Relaxed crystal structures

Sn5Si (R-3m), relaxed in r2SCAN:
{"group": "R-3m", "cell": {"a": 5.469, "c": 17.778}, "sites": [["Sn", "3a", 0, 0, 0], ["Sn", "6c", 0, 0, 0.1689], ["Sn", "6c", 0, 0, 0.3439], ["Si", "3b", 0, 0, 0.5]]}

Sn5Si (Imm2), relaxed in r2SCAN:
{"group": "Imm2", "cell": {"a": 4.499, "b": 13.531, "c": 6.398}, "sites": [["Si", "2a", 0, 0, 0], ["Sn", "2b", 0, 0.5, 0.276], ["Sn", "4d", 0, 0.1571, 0.2365], ["Sn", "4d", 0, 0.335, 0.0014]]}

Sn5Si (P-1), relaxed in r2SCAN:
{"group": "P-1", "cell": {"a": 7.807, "b": 7.814, "c": 7.809, "alpha": 80.43, "beta": 109.37, "gamma": 120.03}, "sites": [["Si", "2i", 0.2283, 0.3316, 0.1899], ["Sn", "2i", 0.5621, -0.0001, 0.1901], ["Sn", "2i", 0.8909, 0.669, 0.1665], ["Sn", "2i", 0.7339, 0.3544, 0.6917], ["Sn", "2i", 0.0482, 0.9853, 0.6921], ["Sn", "2i", 0.4122, 0.6604, 0.6946]]}

Sn5Si (C2/m), relaxed in r2SCAN:
{"group": "C2/m", "cell": {"a": 7.807, "b": 13.555, "c": 7.775, "beta": 109.45}, "sites": [["Si", "4i", 0.0558, 0, 0.1651], ["Sn", "4i", 0.4172, 0, 0.3047], ["Sn", "8j", 0.9434, 0.1525, 0.3066], ["Sn", "8j", 0.0619, 0.3306, 0.1908]]}

Sn5Si (P2/m), relaxed in r2SCAN:
{"group": "P2/m", "cell": {"a": 6.597, "b": 4.489, "c": 79.386, "beta": 89.71}, "sites": [["Si", "2m", 0.1757, 0, 0.0034], ["Si", "2n", 0.672, 0.5, 0.005], ["Si", "2m", 0.1819, 0, 0.0329], ["Si", "2n", 0.6771, 0.5, 0.0349], ["Si", "2m", 0.5234, 0, 0.043], ["Si", "2n", 0.0299, 0.5, 0.0419], ["Sn", "2m", 0.4035, 0, 0.0744], ["Sn", "2n", 0.1458, 0.5, 0.0736], ["Sn", "2m", 0.648, 0, 0.1032], ["Sn", "2n", 0.9016, 0.5, 0.1028], ["Sn", "2m", 0.4008, 0, 0.1324], ["Sn", "2n", 0.1444, 0.5, 0.1321], ["Sn", "2m", 0.6428, 0, 0.1617], ["Sn", "2n", 0.8995, 0.5, 0.1615], ["Sn", "2m", 0.3975, 0, 0.1911], ["Sn", "2n", 0.1408, 0.5, 0.191], ["Sn", "2m", 0.6391, 0, 0.2205], ["Sn", "2n", 0.8959, 0.5, 0.2204], ["Sn", "2m", 0.394, 0, 0.2499], ["Sn", "2n", 0.1373, 0.5, 0.2499], ["Sn", "2m", 0.6356, 0, 0.2793], ["Sn", "2n", 0.8922, 0.5, 0.2793], ["Sn", "2m", 0.3904, 0, 0.3087], ["Sn", "2n", 0.1338, 0.5, 0.3087], ["Sn", "2m", 0.6319, 0, 0.3381], ["Sn", "2n", 0.8885, 0.5, 0.3381], ["Sn", "2m", 0.3867, 0, 0.3676], ["Sn", "2n", 0.1301, 0.5, 0.3676], ["Sn", "2m", 0.6282, 0, 0.397], ["Sn", "2n", 0.8848, 0.5, 0.397], ["Sn", "2m", 0.383, 0, 0.4264], ["Sn", "2n", 0.1264, 0.5, 0.4264], ["Sn", "2m", 0.6245, 0, 0.4559], ["Sn", "2n", 0.8811, 0.5, 0.4559], ["Sn", "2m", 0.3792, 0, 0.4853], ["Sn", "2n", 0.1227, 0.5, 0.4853]]}

Sn5Si (Pma2), relaxed in r2SCAN:
{"group": "Pma2", "cell": {"a": 7.733, "b": 8.031, "c": 38.305}, "sites": [["Si", "2c", 0.25, -0.0046, 0.9974], ["Si", "2c", 0.25, 0.5089, 0.0025], ["Si", "2c", 0.25, 0.2453, 0.0327], ["Si", "2c", 0.25, 0.7606, 0.0344], ["Si", "2a", 0, 0, 0.9624], ["Si", "2b", 0, 0.5, 0.9671], ["Sn", "4d", 0.003, 0.1778, 0.0748], ["Sn", "4d", 0.0647, 0.6646, 0.1394], ["Sn", "4d", 0.0648, 0.1654, 0.1987], ["Sn", "4d", 0.0641, 0.6662, 0.2586], ["Sn", "4d", 0.064, 0.1663, 0.3187], ["Sn", "4d", 0.064, 0.6663, 0.3789], ["Sn", "4d", 0.064, 0.1663, 0.4391], ["Sn", "4d", 0.064, 0.6663, 0.4992], ["Sn", "4d", 0.064, 0.1663, 0.5594], ["Sn", "4d", 0.064, 0.6663, 0.6195], ["Sn", "4d", 0.064, 0.1663, 0.6797], ["Sn", "4d", 0.0641, 0.666, 0.7398], ["Sn", "4d", 0.0651, 0.1645, 0.7995], ["Sn", "4d", 0.0658, 0.6647, 0.8583], ["Sn", "4d", 0.0646, 0.2557, 0.9251]]}

Sn5Si (Pm), relaxed in r2SCAN:
{"group": "Pm", "cell": {"a": 7.872, "b": 7.75, "c": 38.954, "beta": 87.38}, "sites": [["Si", "1a", 0.0358, 0, 0.9832], ["Si", "1b", 0.02, 0.5, 0.9806], ["Si", "1a", 0.4904, 0, 0.9846], ["Si", "1b", 0.4771, 0.5, 0.9867], ["Si", "1a", 0.2495, 0, 0.0239], ["Si", "1b", 0.2283, 0.5, 0.0222], ["Si", "1a", 0.7595, 0, 0.0108], ["Si", "1b", 0.748, 0.5, 0.0119], ["Si", "2c", 0.1112, 0.2481, 0.9504], ["Si", "2c", 0.4214, 0.252, 0.9529], ["Sn", "2c", 0.1494, 0.2498, 0.0613], ["Sn", "2c", 0.7917, 0.2488, 0.0534], ["Sn", "2c", 0.6231, 0.1846, 0.1184], ["Sn", "2c", 0.2905, 0.3163, 0.1246], ["Sn", "2c", 0.1073, 0.184, 0.1823], ["Sn", "2c", 0.7749, 0.315, 0.1781], ["Sn", "2c", 0.5973, 0.1856, 0.2381], ["Sn", "2c", 0.2614, 0.315, 0.241], ["Sn", "2c", 0.0825, 0.1851, 0.3001], ["Sn", "2c", 0.7474, 0.3145, 0.2982], ["Sn", "2c", 0.5701, 0.1855, 0.3581], ["Sn", "2c", 0.2342, 0.3148, 0.3594], ["Sn", "2c", 0.056, 0.1852, 0.4188], ["Sn", "2c", 0.7205, 0.3146, 0.4179], ["Sn", "2c", 0.5432, 0.1854, 0.4777], ["Sn", "2c", 0.2073, 0.3148, 0.4782], ["Sn", "2c", 0.0295, 0.1852, 0.5377], ["Sn", "2c", 0.6937, 0.3146, 0.5374], ["Sn", "2c", 0.5165, 0.1854, 0.5972], ["Sn", "2c", 0.1806, 0.3148, 0.5971], ["Sn", "2c", 0.0029, 0.1852, 0.6566], ["Sn", "2c", 0.6669, 0.3146, 0.6569], ["Sn", "2c", 0.4897, 0.1854, 0.7167], ["Sn", "2c", 0.154, 0.3148, 0.7161], ["Sn", "2c", 0.9761, 0.1851, 0.7755], ["Sn", "2c", 0.6401, 0.3146, 0.7765], ["Sn", "2c", 0.4633, 0.1851, 0.8363], ["Sn", "2c", 0.1273, 0.3154, 0.8347], ["Sn", "2c", 0.9518, 0.1851, 0.8942], ["Sn", "2c", 0.6103, 0.3142, 0.8966]]}

Sn5Si (P-1), relaxed in r2SCAN:
{"group": "P-1", "cell": {"a": 7.891, "b": 6.641, "c": 49.348, "alpha": 88.84, "beta": 86.6, "gamma": 113.87}, "sites": [["Si", "2i", 0.8002, 0.1492, 0.0067], ["Si", "2i", 0.2809, 0.2186, 0.0051], ["Si", "2i", 0.5531, 0.233, 0.0262], ["Si", "2i", 0.05, 0.2807, 0.0348], ["Si", "2i", 0.7497, 0.5976, 0.0354], ["Si", "2i", 0.0745, 0.6449, 0.0341], ["Sn", "2i", 0.3557, 0.9019, 0.0617], ["Sn", "2i", 0.622, 0.7421, 0.0766], ["Sn", "2i", 0.9365, 0.1302, 0.0861], ["Sn", "2i", 0.2252, 0.0469, 0.1079], ["Sn", "2i", 0.5173, 0.4377, 0.1213], ["Sn", "2i", 0.8248, 0.336, 0.1307], ["Sn", "2i", 0.1065, 0.7192, 0.1501], ["Sn", "2i", 0.4075, 0.6276, 0.1657], ["Sn", "2i", 0.7041, 0.0279, 0.177], ["Sn", "2i", 0.9899, 0.9114, 0.1942], ["Sn", "2i", 0.2835, 0.3049, 0.2092], ["Sn", "2i", 0.5837, 0.204, 0.223], ["Sn", "2i", 0.8695, 0.5982, 0.2389], ["Sn", "2i", 0.1649, 0.4907, 0.2538], ["Sn", "2i", 0.4588, 0.887, 0.2677], ["Sn", "2i", 0.7514, 0.7802, 0.2839], ["Sn", "2i", 0.0427, 0.1758, 0.2984], ["Sn", "2i", 0.3392, 0.0692, 0.3129], ["Sn", "2i", 0.6285, 0.4635, 0.3283], ["Sn", "2i", 0.9241, 0.3581, 0.3434], ["Sn", "2i", 0.216, 0.7542, 0.3577], ["Sn", "2i", 0.5098, 0.6466, 0.3732], ["Sn", "2i", 0.8011, 0.0418, 0.3879], ["Sn", "2i", 0.0969, 0.9359, 0.4029], ["Sn", "2i", 0.3871, 0.331, 0.4178], ["Sn", "2i", 0.6823, 0.2246, 0.4329], ["Sn", "2i", 0.9737, 0.6201, 0.4475], ["Sn", "2i", 0.2682, 0.5134, 0.4628], ["Sn", "2i", 0.5594, 0.9088, 0.4775], ["Sn", "2i", 0.8548, 0.8025, 0.4926]]}

Sn5Si (P1), relaxed in r2SCAN:
{"group": "P1", "cell": {"a": 7.884, "b": 6.617, "c": 53.54, "alpha": 88.94, "beta": 88.24, "gamma": 113.82}, "sites": [["Si", "1a", 0.8017, 0.15, 0.0061], ["Si", "1a", 0.2821, 0.2148, 0.0055], ["Si", "1a", 0.5611, 0.2354, 0.0249], ["Si", "1a", 0.0545, 0.2774, 0.0321], ["Si", "1a", 0.7556, 0.6038, 0.0346], ["Si", "1a", 0.0838, 0.6443, 0.0327], ["Si", "1a", 0.1971, 0.8439, 0.995], ["Si", "1a", 0.7171, 0.7771, 0.9964], ["Si", "1a", 0.4408, 0.7594, 0.9768], ["Si", "1a", 0.9418, 0.7123, 0.9689], ["Si", "1a", 0.2429, 0.3935, 0.968], ["Si", "1a", 0.9188, 0.348, 0.9687], ["Si", "1a", 0.6456, 0.7488, 0.0686], ["Sn", "1a", 0.388, 0.895, 0.0567], ["Sn", "1a", 0.9416, 0.1088, 0.0778], ["Sn", "1a", 0.2537, 0.0581, 0.0971], ["Sn", "1a", 0.5482, 0.467, 0.1067], ["Sn", "1a", 0.849, 0.348, 0.1169], ["Sn", "1a", 0.1386, 0.7316, 0.1355], ["Sn", "1a", 0.4458, 0.6454, 0.1491], ["Sn", "1a", 0.7393, 0.0505, 0.1601], ["Sn", "1a", 0.028, 0.9315, 0.1756], ["Sn", "1a", 0.3284, 0.3259, 0.1891], ["Sn", "1a", 0.6305, 0.228, 0.2026], ["Sn", "1a", 0.9194, 0.6259, 0.217], ["Sn", "1a", 0.2187, 0.5185, 0.2301], ["Sn", "1a", 0.5151, 0.9151, 0.2436], ["Sn", "1a", 0.8119, 0.8118, 0.2585], ["Sn", "1a", 0.1068, 0.2106, 0.2715], ["Sn", "1a", 0.4053, 0.1039, 0.2851], ["Sn", "1a", 0.6986, 0.4997, 0.2993], ["Sn", "1a", -0.0018, 0.3968, 0.3131], ["Sn", "1a", 0.2926, 0.7949, 0.3264], ["Sn", "1a", 0.5898, 0.6887, 0.3406], ["Sn", "1a", 0.8849, 0.0859, 0.3541], ["Sn", "1a", 0.1837, 0.9816, 0.368], ["Sn", "1a", 0.4772, 0.3788, 0.3817], ["Sn", "1a", 0.7759, 0.2739, 0.3956], ["Sn", "1a", 0.0704, 0.6712, 0.4091], ["Sn", "1a", 0.3685, 0.5663, 0.4232], ["Sn", "1a", 0.663, 0.9638, 0.4367], ["Sn", "1a", 0.9615, 0.8589, 0.4506], ["Sn", "1a", 0.2555, 0.256, 0.4643], ["Sn", "1a", 0.5541, 0.1514, 0.4782], ["Sn", "1a", 0.8485, 0.5487, 0.4917], ["Sn", "1a", 0.1466, 0.4437, 0.5058], ["Sn", "1a", 0.4411, 0.8411, 0.5192], ["Sn", "1a", 0.7396, 0.7364, 0.5332], ["Sn", "1a", 0.0336, 0.1335, 0.5469], ["Sn", "1a", 0.3323, 0.0287, 0.5607], ["Sn", "1a", 0.6267, 0.4261, 0.5743], ["Sn", "1a", 0.9246, 0.3211, 0.5884], ["Sn", "1a", 0.2194, 0.7186, 0.6018], ["Sn", "1a", 0.5179, 0.6137, 0.6158], ["Sn", "1a", 0.8114, 0.0108, 0.6295], ["Sn", "1a", 0.1106, 0.9065, 0.6433], ["Sn", "1a", 0.4051, 0.3037, 0.6568], ["Sn", "1a", 0.7024, 0.1977, 0.6711], ["Sn", "1a", -0.0025, 0.5958, 0.6843], ["Sn", "1a", 0.2965, 0.4921, 0.6983], ["Sn", "1a", 0.5893, 0.8884, 0.7124], ["Sn", "1a", 0.889, 0.7832, 0.7257], ["Sn", "1a", 0.1835, 0.1807, 0.7391], ["Sn", "1a", 0.4797, 0.0758, 0.7541], ["Sn", "1a", 0.7769, 0.4741, 0.7668], ["Sn", "1a", 0.0755, 0.3679, 0.7806], ["Sn", "1a", 0.3647, 0.7642, 0.7953], ["Sn", "1a", 0.6683, 0.6653, 0.8079], ["Sn", "1a", 0.9653, 0.0607, 0.8219], ["Sn", "1a", 0.2544, 0.9452, 0.8377], ["Sn", "1a", 0.5539, 0.3473, 0.8479], ["Sn", "1a", 0.8587, 0.2585, 0.8625], ["Sn", "1a", 0.1441, 0.644, 0.8805], ["Sn", "1a", 0.454, 0.5427, 0.8888], ["Sn", "1a", 0.7491, 0.9348, 0.9012], ["Sn", "1a", 0.0429, 0.8564, 0.9216], ["Sn", "1a", 0.361, 0.2451, 0.93], ["Sn", "1a", 0.6296, 0.0858, 0.9438]]}

Sn29Si5 (F-43m), relaxed in r2SCAN:
{"group": "F-43m", "cell": {"a": 17.209}, "sites": [["Si", "4a", 0, 0, 0], ["Si", "16e", 0.0828, 0.0828, 0.0828], ["Sn", "48h", 0.0585, 0.0585, 0.2331], ["Sn", "4d", 0.75, 0.75, 0.75], ["Sn", "16e", 0.6564, 0.6564, 0.6564], ["Sn", "48h", 0.6926, 0.6926, 0.5018]]}

Sn5Si (P63/mcm), relaxed in r2SCAN:
{"group": "P6_3/mcm", "cell": {"a": 7.8, "c": 14.695}, "sites": [["Sn", "8h", "1/3", "2/3", 0.0957], ["Sn", "12k", 0.3066, 0, 0.1527], ["Si", "4e", 0, 0, 0.0808]]}
